Relaxed structures from a DFT study of the aqueous equilibrium [Al(C2O4)(H2O)4]⁺ + C2O4²⁻ ⇌ [Al(C2O4)2(H2O)2]⁻ + 2 H2O; ligand, in any protonation state: oxalate

They can include metastable forms and fragments. Learned potentials proposed many of the starting structures.

A dissolved species (1 Al, 4 C, 4 H and 10 O atoms, charge -1, singlet), relaxed in B3LYP-D4 in a continuum of water:
19
pbc="F F F"
Al -0.003 -0.043 -0.022
O 1.287 -1.299 -0.534
C 2.507 -0.958 -0.278
O 3.51 -1.61 -0.54
C 2.599 0.432 0.436
O 1.438 0.971 0.613
O 3.677 0.908 0.77
O -1.428 -1.002 -0.768
C -2.596 -0.495 -0.551
O -3.666 -0.954 -0.93
C -2.525 0.83 0.28
O -1.313 1.147 0.596
O -3.536 1.457 0.57
O 0.184 0.915 -1.747
O -0.191 -1.012 1.698
H -0.59 0.98 -2.331
H 0.552 -1.556 2.009
H 0.599 1.794 -1.734
H -0.504 -0.504 2.466

A dissolved species (1 Al, 4 C, 4 H and 10 O atoms, charge -1, singlet), relaxed in B3LYP-D4 in a continuum of water:
19
pbc="F F F"
Al -0.048 0.21 0.036
O -0.833 -0.595 1.534
C -0.153 -1.558 2.062
O -0.48 -2.225 3.035
C 1.198 -1.811 1.315
O 1.368 -1.004 0.322
O 1.972 -2.69 1.677
O 0.684 0.974 -1.508
C 0.299 0.457 -2.629
O 0.662 0.805 -3.746
C -0.722 -0.708 -2.422
O -0.975 -0.916 -1.176
O -1.195 -1.318 -3.375
O -1.518 1.488 0.037
O 0.944 1.537 1.099
H -1.999 1.66 0.864
H -1.398 2.344 -0.407
H 1.738 1.237 1.575
H 0.454 2.114 1.708

A dissolved species (1 Al, 4 C, 4 H and 10 O atoms, charge -1, singlet), relaxed in B3LYP-D4 in a continuum of water:
19
pbc="F F F"
Al 0.044 0.142 0.104
O -0.103 -1.707 0.485
C 1.001 -2.368 0.412
O 1.145 -3.571 0.599
C 2.214 -1.452 0.043
O 1.864 -0.218 -0.116
O 3.348 -1.901 -0.071
O -1.77 0.521 0.337
C -2.496 0.466 -0.732
O -3.701 0.672 -0.797
C -1.656 0.095 -1.998
O -0.409 -0.073 -1.722
O -2.179 -0.008 -3.103
O 0.475 2.026 -0.254
O 0.261 0.503 2.021
H -0.252 2.668 -0.189
H 1.236 2.421 0.205
H -0.185 1.284 2.391
H 1.163 0.502 2.384

A dissolved species with 12 outer waters (1 Al, 4 C, 28 H and 22 O atoms, charge -1, singlet), relaxed in B3LYP-D4 in a continuum of water:
55
pbc="F F F"
Al -0.366 -0.147 0.445
O 0.113 -1.882 1.091
C 1.345 -2.223 0.904
O 1.857 -3.297 1.189
C 2.156 -1.076 0.229
O 1.42 -0.082 -0.102
O 3.375 -1.144 0.054
O -2.185 -0.296 0.893
C -2.977 -0.587 -0.069
O -4.208 -0.534 -0.017
C -2.22 -0.993 -1.369
O -0.948 -0.874 -1.232
O -2.821 -1.364 -2.374
O -0.626 1.636 -0.246
O -0.074 0.593 2.196
H -1.097 2.217 0.403
H 0.198 2.12 -0.551
H -0.668 1.362 2.365
H 0.863 0.888 2.415
O -1.894 2.639 1.915
H -1.891 3.54 2.272
H -2.842 2.347 1.894
O 3.757 1.793 0.453
H 3.813 0.864 0.158
H 3.042 2.18 -0.104
O -2.023 -3.68 0.792
H -1.245 -3.1 0.931
H -1.662 -4.578 0.808
O 2.074 1.484 -3.408
H 3.017 1.273 -3.488
H 1.612 0.603 -3.414
O 4.926 -2.336 2.029
H 4.424 -1.99 1.257
H 5.771 -1.862 2.01
O 1.618 2.779 -1.1
H 1.579 3.728 -1.294
H 1.79 2.329 -1.975
O -4.474 1.699 1.808
H -5.113 2.319 1.425
H -4.499 0.915 1.219
O 2.4 1.289 2.748
H 2.504 2.036 3.357
H 2.921 1.523 1.932
O 0.82 -0.916 -3.373
H 0.135 -1.053 -4.065
H 0.283 -0.926 -2.551
O -1.505 -1.422 -4.845
H -1.87 -0.678 -5.347
H -1.995 -1.413 -3.99
O -6.106 -0.966 -2.032
H -5.398 -0.837 -1.363
H -6.927 -0.777 -1.554
O 3.131 -1.192 3.898
H 2.905 -0.333 3.485
H 3.784 -1.597 3.287
